Relaxed structures from a DFT study of interstitial H near the interface of HfO2/SiO2 on Si(001)

They can include metastable forms and reference structures, such as a clean host or a free molecule. Learned potentials proposed many of the starting structures, and made any amorphous part.

A periodic cell (H5Hf33O130Si122, net moment 1 μB), relaxed in r2SCAN:
290
Lattice="10.8885 0 0 0 10.8885 0 1.0762 -0.3654 37.9438" pbc="T T T"
O 2.855 2.736 0.126
O 8.316 8.119 0.179
Si 9.462 9.273 0.244
Si 4.035 3.86 0.269
Si 1.593 1.739 0.402
Si 2.004 7.052 0.358
Si 4.102 9.392 0.398
Si 7.513 1.803 0.549
Si 7.2 6.976 0.477
Si 9.183 3.584 0.585
Si 0.242 8.152 1.523
Si 2.826 0.056 1.595
Si 5.675 2.785 1.633
Si 8.485 0.025 1.695
Si 3.03 5.468 1.701
Si 5.632 8.2 1.723
Si 0.101 2.771 1.837
Si 8.308 5.389 1.778
Si 4.271 1.383 2.956
Si 9.784 6.8 2.978
Si 1.528 9.536 2.98
Si 7.033 9.579 3.026
Si 6.926 4.108 3.14
Si 1.561 4.165 3.051
Si 4.341 6.809 3.11
Si 9.783 1.3 3.176
Si 8.401 8.172 4.349
Si 5.628 0.033 4.365
Si 2.927 2.744 4.357
Si 8.346 2.71 4.423
Si 0.213 5.496 4.421
Si 2.909 8.194 4.367
Si 5.643 5.47 4.516
Si 0.254 10.841 4.476
Si 4.282 9.547 5.743
Si 1.604 1.378 5.769
Si 6.977 1.368 5.767
Si 4.248 4.085 5.786
Si 9.732 4.097 5.754
Si 7.054 6.842 5.784
Si 1.563 6.852 5.766
Si 9.729 9.504 5.779
Si 2.946 0.021 7.138
Si 8.355 0.001 7.101
Si 0.209 2.733 7.113
Si 5.631 2.732 7.125
Si 2.906 5.478 7.116
Si 8.389 5.454 7.141
Si 5.658 8.197 7.119
Si 11.086 8.164 7.149
Si 4.307 1.375 8.509
Si 9.712 1.367 8.461
Si 1.555 4.121 8.472
Si 6.998 4.089 8.479
Si 4.29 6.818 8.473
Si 9.731 6.812 8.521
Si 1.563 9.537 8.481
Si 7.02 9.55 8.494
Si 11.051 -0.015 9.817
Si 8.34 2.711 9.838
Si 2.945 2.784 9.813
Si 5.649 5.457 9.838
Si 2.942 8.188 9.837
Si 5.683 0.019 9.865
Si 11.086 5.446 9.864
Si 8.356 8.181 9.872
Si 1.552 1.39 11.063
Si 4.318 4.108 11.23
Si 9.677 4.089 11.183
Si 1.572 6.829 11.188
Si 6.968 6.825 11.227
Si 4.334 9.531 11.204
Si 7.018 1.36 11.274
Si 9.702 9.54 11.258
Si 2.958 0.104 12.397
Si 11.046 2.658 12.428
Si 2.954 5.507 12.539
Si 5.673 2.746 12.633
Si 8.34 5.474 12.563
Si 5.652 8.179 12.648
Si 11.113 8.181 12.572
Si 8.315 -0.044 12.684
Si 1.522 4.055 13.683
Si 1.659 9.631 13.745
Si 4.273 1.344 13.917
Si 9.766 1.325 13.921
Si 9.731 6.829 13.925
Si 7.014 4.13 14.005
Si 4.061 6.804 14.238
Si 6.984 9.486 14.159
Si 2.614 2.543 15.057
Si 10.932 5.189 15.063
Si 0.543 0.206 15.166
Si 8.715 2.976 15.175
Si 3.289 8.877 15.237
Si 5.113 10.465 15.247
Si 5.859 5.751 15.316
H 3.06 6.229 15.273
Si 8.24 7.857 15.46
O 1.556 1.415 15.599
O 9.837 4.087 15.661
O 7.061 6.771 15.739
H 0.813 5.809 16.161
O 3.051 3.348 16.401
O 8.153 2.211 16.506
H 5.402 0.02 16.641
O 11.179 10.283 16.575
O 5.185 5.368 16.746
O 2.498 8.738 16.698
O 8.9 8.1 16.954
Si 1.267 9.399 17.546
Si 7.868 2.701 18.021
Si 2.588 3.397 17.951
O 6.461 3.498 17.981
O 10.023 5.92 17.996
O 1.065 3.992 18.075
Si 5.325 4.63 18.159
Si 9.785 7.512 18.194
O 11.223 8.254 18.208
O 9.227 3.472 18.499
O 2.673 1.908 18.556
O 3.82 4.22 18.643
Si 10.498 4.502 18.648
O 1.926 10.283 18.728
O 7.51 1.449 18.951
O 5.951 5.574 19.316
Si 2.061 0.792 19.535
O 9.015 7.756 19.633
O 0.566 1.329 19.906
O 6.686 10.06 19.992
O 10.724 4.747 20.221
Si 7.555 0.532 20.264
O 9.148 0.248 20.48
Si 6.394 5.186 20.827
O 2.936 0.613 20.877
Si 10.403 1.049 21.075
O 7.838 4.529 21.098
Si 9.206 8 21.23
Hf 6.007 8.798 21.324
O 5.288 4.154 21.453
O 6.391 6.661 21.525
O 7.079 1.218 21.64
O 10.374 8.962 21.599
O 3.262 5.765 21.671
Hf 9.728 4.476 21.838
O 10.036 2.427 21.924
O 4.152 8.238 21.884
O 9.33 6.588 22.08
O 7.867 8.575 22.064
O 2.846 3.155 22.18
Si 3.892 4.371 22.204
O 1.555 7.701 22.159
O 11.075 0.295 22.346
Si 3.02 7.192 22.377
O 5.403 10.282 22.578
Hf 3.145 1.046 22.794
Hf 0.702 9.242 23.132
O 11.301 4.829 23.154
Hf 7.593 6.646 23.341
O 2.595 9.963 23.29
Hf 6.582 0.861 23.532
O 4.904 1.965 23.582
O 1.596 1.825 23.754
O 6.477 5.017 23.826
O 3.846 4.607 23.861
Hf 10.441 1.549 23.971
O 8.412 1.987 24.011
O 8.867 4.875 23.958
O 5.888 7.627 24.043
O 3.354 7.216 24.052
Hf 4.445 9.205 24.13
Hf 1.85 3.839 24.184
Hf 10.437 6.041 24.743
O 11.47 7.836 24.668
O 10.638 10.606 24.737
O 8.74 7.463 24.794
O 6.225 10.16 24.892
Hf 7.508 3.615 25.016
Hf 5.047 5.935 24.989
O 3.719 0.346 25.061
O 10.999 3.087 25.266
O 6.582 1.682 25.546
O 1.386 5.489 25.478
Hf 4.545 2.209 25.721
O 2.72 3.02 25.91
O 5.593 4.021 25.936
Hf 2.164 7.327 26.015
O 3.722 8.783 26.034
O 6.705 6.282 26.326
O 3.767 6.033 26.512
O 8.605 9.777 26.525
O 9.793 6.002 26.616
Hf 6.823 -0.235 26.757
O 1.456 0.783 26.849
Hf 8.302 7.596 26.788
Hf 10.525 10.426 26.792
O 8 3.766 26.908
O 1.285 9.128 26.871
Hf 3.023 10.484 26.906
O 9.924 1.459 27.031
Hf 0.941 2.723 27.163
O 4.693 0.902 27.354
O 6.495 8.827 27.557
Hf 6.512 4.924 27.894
O 9.977 7.954 28.022
O 1.952 6.914 28.075
O 7.267 1.141 28.191
O 10.39 3.92 28.206
O 2.24 3.801 28.323
Hf 8.878 2.501 28.378
O 4.905 3.679 28.457
Hf 3.383 5.478 28.496
O 8.025 6.181 28.551
Hf 9.956 5.861 28.754
O 5.227 6.397 28.85
O 2.773 9.73 28.868
O 10.621 10.342 28.874
Hf 0.838 8.519 28.978
Hf 5.597 1.887 29.203
O 0.924 1.874 29.346
O 7.299 3.476 29.403
Hf 5.764 8.338 29.387
O 5.41 10.496 29.661
O 3.726 1.516 29.896
O 11.071 6.943 30.113
Hf 2.355 2.978 30.202
O 9.278 1.888 30.273
O 2.906 5.12 30.382
O 7.38 8.212 30.365
Hf 3.606 10.373 30.521
Hf 10.898 0.497 30.584
O 9.535 4.674 30.738
O 4.403 8.48 30.888
O 0.92 9.369 30.885
O 5.849 2.509 31.236
Hf 7.926 3.251 31.393
O 1.941 0.867 31.602
O 1.051 3.696 31.652
Si 7.708 8.41 31.934
Si 10.573 4.512 31.957
O 3.498 3.386 32.07
O 7.067 4.934 32.069
Hf 11.161 7.874 32.136
O 9.169 7.848 32.197
O 9.878 0.098 32.274
O 2.391 7.219 32.255
O 7.458 9.957 32.307
Si 4.828 2.603 32.509
Hf 2.511 5.191 32.458
O 7.805 1.713 32.625
O 11.232 5.822 32.622
O 3.203 9.843 32.697
O 6.497 7.596 32.751
Si 8.404 0.252 32.917
O 4.255 1.12 32.88
O 4.719 5.95 32.94
Si 2.74 0.481 32.99
Hf 4.051 7.959 32.954
O 9.752 3.6 33.059
Si 6.369 5.943 33.086
O 5.437 3.319 33.842
O 11.19 8.727 33.925
O 1.916 0.783 34.31
O 2.431 5.204 34.419
O 8.256 0.07 34.54
O 7.178 5.839 34.5
Si 9.973 3.445 34.72
O 3.408 7.624 34.812
O 11.499 2.889 35.06
O 8.777 2.517 35.249
O 9.249 7.471 35.233
O 3.478 2.544 35.321
O 9.63 4.919 35.274
Si 1.947 1.963 35.434
Si 5.105 2.801 35.368
Si 2.433 6.46 35.435
Si 10.746 8.144 35.354
O 6.189 1.572 35.517
Si 8.477 6.065 35.464
Si 7.803 1.246 35.55
O 11.814 6.987 35.724
O 5.433 3.811 36.608
O 10.797 9.23 36.593
O 1.853 1.275 36.899
O 2.86 5.891 36.899
O 8.151 0.785 37.05
O 7.854 5.999 36.963
H 5.828 9.599 37.132
H 10.747 3.642 37.201
O 4.096 7.891 37.866

A periodic cell (H5Hf33O130Si122, net moment 1 μB), relaxed in r2SCAN:
290
Lattice="10.8885 0 0 0 10.8885 0 1.0762 -0.3654 37.9438" pbc="T T T"
O 2.852 2.727 0.128
O 8.313 8.11 0.182
Si 9.459 9.264 0.247
Si 4.032 3.851 0.272
Si 1.589 1.73 0.402
Si 2 7.042 0.359
Si 4.099 9.382 0.4
Si 7.197 6.967 0.48
Si 7.51 1.794 0.55
Si 9.179 3.574 0.588
Si 0.238 8.141 1.525
Si 2.821 0.046 1.595
Si 5.672 2.774 1.635
Si 8.48 0.015 1.697
Si 3.025 5.458 1.704
Si 5.628 8.19 1.726
Si 0.097 2.76 1.839
Si 8.303 5.379 1.78
Si 4.267 1.372 2.957
Si 9.78 6.789 2.98
Si 1.524 9.524 2.982
Si 7.029 9.568 3.029
Si 6.922 4.096 3.142
Si 1.556 4.153 3.054
Si 4.337 6.799 3.113
Si 9.779 1.289 3.179
Si 5.622 0.021 4.366
Si 2.923 2.731 4.358
Si 8.342 2.698 4.426
Si 0.208 5.484 4.424
Si 2.905 8.183 4.371
Si 8.397 8.16 4.351
Si 5.638 5.46 4.518
Si 0.25 10.828 4.478
Si 4.277 9.537 5.746
Si 1.601 1.365 5.771
Si 6.972 1.353 5.768
Si 4.243 4.073 5.786
Si 9.725 4.085 5.758
Si 1.559 6.838 5.769
Si 7.051 6.83 5.787
Si 9.726 9.489 5.781
Si 2.942 0.01 7.145
Si 8.35 -0.017 7.102
Si 0.204 2.719 7.112
Si 5.628 2.722 7.124
Si 8.385 5.443 7.148
Si 2.899 5.462 7.121
Si 5.652 8.183 7.119
Si 11.083 8.15 7.153
Si 4.305 1.371 8.51
Si 9.707 1.351 8.456
Si 1.545 4.105 8.477
Si 6.991 4.076 8.483
Si 4.284 6.804 8.473
Si 9.731 6.798 8.532
Si 1.559 9.521 8.487
Si 7.015 9.53 8.496
Si 11.039 -0.031 9.815
Si 8.341 2.698 9.832
Si 2.938 2.773 9.819
Si 5.638 5.443 9.842
Si 2.94 8.169 9.842
Si 5.681 0.013 9.855
Si 11.084 5.433 9.88
Si 8.353 8.158 9.882
Si 1.545 1.367 11.059
Si 4.298 4.108 11.239
Si 9.668 4.065 11.197
Si 1.572 6.814 11.21
Si 6.969 6.789 11.238
Si 4.34 9.523 11.187
Si 7.023 1.35 11.262
Si 9.691 9.529 11.263
Si 2.932 0.058 12.387
Si 11.061 2.649 12.429
Si 5.642 2.709 12.593
Si 8.337 5.441 12.582
Si 2.96 5.513 12.595
Si 5.671 8.181 12.631
Si 11.091 8.16 12.573
Si 8.32 -0.037 12.692
Si 1.53 4.038 13.705
Si 1.643 9.592 13.748
Si 4.255 1.298 13.878
Si 9.789 1.319 13.922
Si 9.719 6.798 13.934
Si 4.236 6.93 14.041
Si 6.996 9.485 14.154
Si 6.774 3.871 14.321
Si 2.633 2.515 15.056
Si 10.95 5.186 15.072
Si 0.558 0.184 15.169
Si 8.768 2.942 15.236
Si 3.266 8.782 15.22
Si 5.08 10.413 15.218
H 6.026 2.984 15.339
Si 5.814 5.795 15.336
Si 8.24 7.848 15.46
O 1.576 1.388 15.602
O 9.867 4.084 15.688
O 7.051 6.774 15.749
H 0.859 5.821 16.146
O 3.067 3.333 16.394
H 5.343 -0.02 16.614
O 8.301 2.156 16.595
O 11.201 10.26 16.577
O 2.49 8.664 16.693
O 5.087 5.493 16.767
O 8.913 8.089 16.949
Si 1.286 9.372 17.547
O 6.569 3.646 17.847
Si 7.91 2.755 18.047
Si 2.627 3.378 17.952
O 10.057 5.92 17.993
O 1.114 4 18.101
Si 5.349 4.678 18.128
Si 9.792 7.508 18.196
O 11.225 8.257 18.232
O 2.695 1.886 18.547
O 9.277 3.488 18.567
O 3.883 4.17 18.637
Si 10.55 4.52 18.674
O 1.965 10.263 18.715
O 7.409 1.588 19.025
O 5.952 5.594 19.318
Si 2.083 0.773 19.529
O 9.005 7.746 19.627
O 0.59 1.312 19.898
O 6.674 10.111 19.989
O 10.773 4.801 20.241
Si 7.539 0.584 20.27
O 9.141 0.302 20.408
Si 6.398 5.212 20.827
O 2.952 0.605 20.877
Si 10.399 1.066 21.05
O 7.846 4.561 21.091
Si 9.207 8.013 21.22
Hf 6.009 8.833 21.318
O 5.301 4.174 21.457
O 6.392 6.688 21.523
O 10.381 8.976 21.566
O 7.109 1.222 21.681
O 3.268 5.779 21.666
Hf 9.737 4.496 21.829
O 10.041 2.448 21.898
O 4.158 8.255 21.885
O 9.334 6.61 22.086
O 1.56 7.717 22.148
O 7.87 8.6 22.05
O 2.862 3.164 22.175
Si 3.9 4.387 22.201
O 11.035 0.302 22.334
Si 3.024 7.207 22.37
O 5.397 10.304 22.585
Hf 3.161 1.056 22.792
Hf 0.698 9.254 23.116
O 11.303 4.838 23.153
Hf 7.592 6.662 23.337
O 2.587 9.978 23.287
Hf 6.588 0.867 23.558
O 4.914 1.981 23.595
O 1.596 1.831 23.731
O 6.48 5.034 23.824
O 3.846 4.624 23.858
Hf 10.44 1.559 23.956
O 8.417 2.007 24.018
O 8.87 4.889 23.953
O 3.353 7.23 24.046
O 5.888 7.64 24.046
Hf 4.442 9.214 24.129
Hf 1.853 3.846 24.178
Hf 10.437 6.054 24.738
O 11.47 7.848 24.655
O 10.638 10.621 24.731
O 8.737 7.476 24.794
O 6.225 10.163 24.902
Hf 7.513 3.631 25.015
Hf 5.048 5.947 24.987
O 3.722 0.355 25.058
O 11.006 3.09 25.259
O 1.385 5.499 25.473
O 6.589 1.689 25.56
Hf 4.55 2.219 25.729
O 2.723 3.026 25.901
O 5.595 4.032 25.931
Hf 2.161 7.336 26.009
O 3.72 8.791 26.032
O 6.705 6.289 26.327
O 3.765 6.043 26.509
O 8.606 9.787 26.528
O 9.794 6.011 26.611
Hf 6.821 -0.231 26.767
O 1.458 0.791 26.847
Hf 8.301 7.603 26.788
Hf 10.525 10.438 26.786
O 8.001 3.774 26.909
O 1.282 9.135 26.867
Hf 3.023 10.491 26.904
O 9.927 1.47 27.034
Hf 0.94 2.73 27.157
O 4.695 0.902 27.355
O 6.498 8.827 27.561
Hf 6.511 4.929 27.892
O 9.974 7.958 28.024
O 1.948 6.92 28.07
O 7.27 1.145 28.2
O 10.393 3.928 28.204
O 2.242 3.804 28.318
Hf 8.879 2.51 28.379
O 4.906 3.677 28.448
Hf 3.378 5.485 28.49
O 8.024 6.185 28.551
Hf 9.956 5.867 28.752
O 5.224 6.399 28.849
O 2.772 9.735 28.865
O 10.622 10.348 28.87
Hf 0.835 8.526 28.975
Hf 5.598 1.892 29.205
O 0.924 1.88 29.345
O 7.298 3.482 29.404
Hf 5.763 8.338 29.389
O 5.409 10.496 29.66
O 3.727 1.519 29.896
O 11.072 6.948 30.113
Hf 2.355 2.982 30.198
O 9.279 1.895 30.274
O 2.906 5.124 30.378
O 7.377 8.209 30.368
Hf 3.605 10.375 30.52
Hf 10.898 0.502 30.582
O 9.534 4.678 30.738
O 4.401 8.482 30.889
O 0.919 9.373 30.883
O 5.848 2.513 31.237
Hf 7.926 3.256 31.394
O 1.941 0.869 31.601
O 1.052 3.7 31.65
Si 7.707 8.412 31.936
Si 10.573 4.515 31.956
O 3.498 3.39 32.068
O 7.067 4.938 32.07
Hf 11.161 7.878 32.135
O 9.168 7.851 32.198
O 9.877 0.1 32.271
O 2.39 7.223 32.255
O 7.457 9.96 32.304
Si 4.827 2.607 32.51
Hf 2.511 5.195 32.455
O 7.805 1.715 32.624
O 11.231 5.825 32.621
O 3.204 9.846 32.697
O 6.497 7.599 32.756
Si 8.404 0.254 32.914
O 4.254 1.124 32.88
O 4.718 5.953 32.939
Si 2.74 0.484 32.989
Hf 4.05 7.962 32.956
O 9.754 3.601 33.059
Si 6.368 5.946 33.087
O 5.435 3.321 33.844
O 11.188 8.727 33.926
O 1.914 0.784 34.308
O 2.43 5.203 34.416
O 8.256 0.07 34.538
O 7.176 5.839 34.502
Si 9.973 3.444 34.72
O 3.406 7.622 34.813
O 11.498 2.889 35.061
O 8.777 2.515 35.248
O 9.247 7.469 35.234
O 3.477 2.542 35.322
O 9.629 4.918 35.275
Si 1.945 1.961 35.434
Si 5.104 2.799 35.37
Si 2.432 6.456 35.434
Si 10.744 8.141 35.355
Si 7.802 1.245 35.549
O 6.189 1.571 35.514
Si 8.475 6.063 35.465
O 11.813 6.984 35.724
O 5.431 3.805 36.613
O 10.795 9.224 36.596
O 1.85 1.27 36.898
O 2.857 5.883 36.897
O 8.149 0.78 37.048
O 7.852 5.993 36.964
H 5.824 9.589 37.133
H 10.743 3.633 37.204
O 4.093 7.881 37.868

A periodic cell (H5Hf33O130Si122, charge +1), relaxed in r2SCAN:
290
Lattice="10.8885 0 0 0 10.8885 0 1.0762 -0.3654 37.9438" pbc="T T T"
O 2.856 2.733 0.136
O 8.318 8.115 0.191
Si 9.464 9.269 0.248
Si 4.037 3.856 0.27
Si 1.592 1.736 0.4
Si 2.005 7.047 0.358
Si 4.104 9.389 0.402
Si 7.515 1.799 0.549
Si 7.202 6.971 0.48
Si 9.184 3.581 0.588
Si 0.243 8.146 1.528
Si 2.825 0.053 1.598
Si 5.677 2.78 1.637
Si 8.486 0.021 1.7
Si 3.031 5.463 1.706
Si 5.633 8.195 1.728
Si 0.102 2.766 1.84
Si 8.308 5.385 1.783
Si 4.271 1.378 2.961
Si 9.784 6.795 2.984
Si 1.53 9.532 2.985
Si 7.034 9.574 3.032
Si 6.927 4.103 3.145
Si 1.562 4.159 3.056
Si 4.343 6.805 3.115
Si 9.784 1.296 3.181
Si 5.628 0.027 4.371
Si 2.928 2.739 4.364
Si 8.348 2.706 4.429
Si 0.214 5.489 4.428
Si 2.911 8.19 4.374
Si 8.402 8.166 4.357
Si 5.645 5.466 4.522
Si 0.256 10.837 4.482
Si 1.606 1.374 5.779
Si 6.979 1.362 5.771
Si 4.25 4.081 5.792
Si 9.732 4.091 5.765
Si 1.566 6.846 5.772
Si 7.055 6.836 5.796
Si 4.283 9.543 5.753
Si 9.733 9.498 5.785
Si 8.358 -0.005 7.105
Si 0.211 2.728 7.126
Si 5.635 2.728 7.129
Si 2.908 5.472 7.125
Si 5.658 8.19 7.131
Si 2.949 0.017 7.152
Si 8.391 5.448 7.156
Si 0.202 8.159 7.155
Si 4.314 1.377 8.518
Si 9.714 1.358 8.47
Si 1.559 4.119 8.486
Si 6.997 4.08 8.492
Si 4.287 6.81 8.489
Si 9.74 6.808 8.532
Si 1.564 9.53 8.494
Si 7.025 9.545 8.499
Si 11.048 -0.026 9.831
Si 8.343 2.7 9.848
Si 2.95 2.783 9.828
Si 5.692 0.021 9.868
Si 5.646 5.447 9.854
Si 11.096 5.447 9.884
Si 2.939 8.181 9.857
Si 8.365 8.177 9.877
Si 1.559 1.379 11.068
Si 9.681 4.081 11.188
Si 1.566 6.835 11.231
Si 6.985 6.814 11.221
Si 4.349 9.531 11.199
Si 7.031 1.345 11.293
Si 4.313 4.104 11.262
Si 9.699 9.533 11.278
Si 2.955 0.079 12.401
Si 11.047 2.642 12.429
Si 5.679 2.732 12.645
Si 2.965 5.523 12.592
Si 8.341 5.459 12.568
Si 5.677 8.177 12.636
Si 11.09 8.182 12.617
Si 8.327 -0.054 12.722
Si 1.498 4.072 13.686
Si 1.663 9.625 13.778
Si 4.302 1.294 13.921
Si 9.788 1.319 13.948
Si 7.027 4.109 14.017
Si 9.697 6.81 13.964
Si 4.241 6.92 14.052
Si 6.985 9.461 14.182
Si 2.597 2.495 14.952
Si 10.917 5.184 15.096
Si 0.571 0.215 15.21
Si 8.727 2.957 15.206
Si 3.269 8.772 15.244
Si 5.835 5.727 15.283
Si 5.086 10.394 15.271
Si 8.178 7.803 15.509
O 1.575 1.455 15.672
O 9.846 4.068 15.704
O 6.985 6.725 15.877
H 0.843 5.793 16.172
H 3.74 4.129 16.285
O 3.06 3.399 16.405
O 8.169 2.178 16.53
O 4.995 5.192 16.638
O 11.222 10.283 16.61
H 5.357 -0.038 16.665
O 2.479 8.633 16.706
O 8.876 8.082 16.972
Si 1.28 9.346 17.565
O 6.504 3.563 17.914
Si 7.873 2.694 18.035
O 10.009 5.903 17.991
Si 2.546 3.36 18.061
O 1.06 3.975 18.094
Si 5.329 4.626 18.148
Si 9.762 7.497 18.212
O 11.205 8.229 18.218
O 2.666 1.842 18.506
O 9.24 3.443 18.517
O 3.827 4.169 18.641
Si 10.475 4.503 18.679
O 1.97 10.221 18.736
O 7.42 1.495 18.981
O 5.919 5.617 19.263
Si 2.076 0.731 19.546
O 8.99 7.741 19.637
O 0.591 1.294 19.895
O 6.672 10.067 19.988
O 10.734 4.762 20.232
Si 7.541 0.535 20.268
O 9.148 0.274 20.4
Si 6.394 5.224 20.791
O 2.972 0.606 20.866
O 7.836 4.552 21.016
Si 10.393 1.05 21.052
Si 9.194 8.008 21.233
Hf 5.992 8.824 21.344
O 5.285 4.189 21.401
O 6.397 6.691 21.487
O 3.251 5.773 21.649
O 10.373 8.967 21.569
O 7.106 1.196 21.663
Hf 9.706 4.478 21.847
O 4.136 8.244 21.835
O 10.027 2.437 21.88
O 2.873 3.152 22.147
O 9.316 6.594 22.075
O 1.544 7.707 22.145
O 7.865 8.596 22.069
Si 3.896 4.386 22.184
O 11.035 0.294 22.332
Si 3.012 7.204 22.356
O 5.364 10.314 22.586
Hf 3.172 1.05 22.802
O 11.292 4.822 23.136
Hf 0.691 9.246 23.122
Hf 7.586 6.672 23.343
O 2.582 9.971 23.277
Hf 6.584 0.862 23.556
O 4.916 1.986 23.591
O 1.597 1.829 23.715
O 3.843 4.624 23.836
O 6.473 5.036 23.797
O 8.861 4.88 23.934
Hf 10.44 1.552 23.963
O 8.414 2.003 24.003
O 3.352 7.234 24.03
O 5.877 7.649 24.011
Hf 4.427 9.222 24.14
Hf 1.851 3.843 24.171
Hf 10.433 6.044 24.736
O 11.464 7.84 24.655
O 10.64 10.615 24.729
O 8.739 7.47 24.788
O 6.222 10.161 24.896
O 3.718 0.352 25.045
Hf 7.5 3.625 25.007
Hf 5.042 5.945 24.973
O 11.007 3.087 25.251
O 1.386 5.493 25.456
O 6.589 1.687 25.551
Hf 4.548 2.216 25.735
O 2.722 3.024 25.889
O 5.588 4.031 25.906
Hf 2.157 7.33 26.009
O 3.716 8.787 26.032
O 6.704 6.285 26.302
O 3.762 6.038 26.495
O 8.604 9.783 26.521
O 9.796 6.005 26.605
Hf 6.818 -0.238 26.769
O 1.458 0.789 26.839
Hf 8.301 7.601 26.789
Hf 10.521 10.434 26.791
O 7.997 3.772 26.895
O 1.28 9.131 26.864
Hf 3.016 10.486 26.911
O 9.925 1.468 27.025
Hf 0.939 2.727 27.159
O 4.695 0.889 27.346
O 6.502 8.818 27.555
Hf 6.511 4.928 27.882
O 9.973 7.954 28.019
O 1.948 6.913 28.063
O 7.27 1.143 28.191
O 10.39 3.926 28.197
O 2.246 3.797 28.311
Hf 8.877 2.507 28.375
O 4.911 3.664 28.421
Hf 3.378 5.48 28.486
O 8.021 6.187 28.536
Hf 9.954 5.864 28.754
O 5.226 6.392 28.836
O 2.768 9.735 28.864
O 10.62 10.345 28.867
Hf 0.833 8.522 28.976
Hf 5.601 1.89 29.204
O 0.924 1.877 29.336
O 7.299 3.486 29.395
Hf 5.766 8.332 29.389
O 5.412 10.49 29.65
O 3.73 1.517 29.888
O 11.073 6.944 30.108
Hf 2.355 2.977 30.198
O 9.279 1.894 30.266
O 2.912 5.118 30.371
O 7.379 8.205 30.367
Hf 3.61 10.373 30.518
Hf 10.899 0.5 30.582
O 9.536 4.68 30.732
O 4.402 8.479 30.882
O 0.915 9.372 30.88
O 5.849 2.516 31.23
Hf 7.927 3.258 31.392
O 1.942 0.871 31.595
O 1.052 3.701 31.644
Si 7.709 8.411 31.936
Si 10.575 4.517 31.952
O 3.499 3.388 32.065
O 7.069 4.938 32.07
Hf 11.162 7.879 32.139
O 9.171 7.85 32.197
O 9.878 0.103 32.269
O 2.394 7.222 32.251
O 7.46 9.961 32.301
Si 4.828 2.607 32.506
Hf 2.514 5.195 32.455
O 7.804 1.716 32.618
O 11.234 5.826 32.618
O 3.203 9.846 32.688
O 6.498 7.599 32.755
Si 8.404 0.255 32.913
O 4.257 1.121 32.87
O 4.719 5.952 32.938
Si 2.741 0.484 32.984
Hf 4.052 7.962 32.957
O 9.754 3.603 33.054
Si 6.37 5.946 33.088
O 5.437 3.32 33.841
O 11.192 8.727 33.928
O 1.919 0.786 34.305
O 2.431 5.205 34.415
O 8.257 0.072 34.536
O 7.178 5.84 34.502
Si 9.975 3.446 34.716
O 3.408 7.623 34.812
O 11.5 2.89 35.059
O 8.781 2.517 35.246
O 9.25 7.472 35.238
O 3.481 2.543 35.323
O 9.632 4.919 35.273
Si 1.948 1.964 35.431
Si 5.108 2.8 35.367
Si 2.434 6.458 35.434
Si 10.747 8.142 35.357
Si 7.806 1.247 35.548
O 6.192 1.573 35.516
Si 8.478 6.064 35.464
O 11.816 6.986 35.728
O 5.434 3.807 36.612
O 10.799 9.226 36.599
O 1.854 1.275 36.898
O 2.863 5.888 36.899
O 8.154 0.786 37.049
O 7.859 5.994 36.967
H 5.831 9.596 37.138
H 10.75 3.642 37.206
O 4.097 7.888 37.874
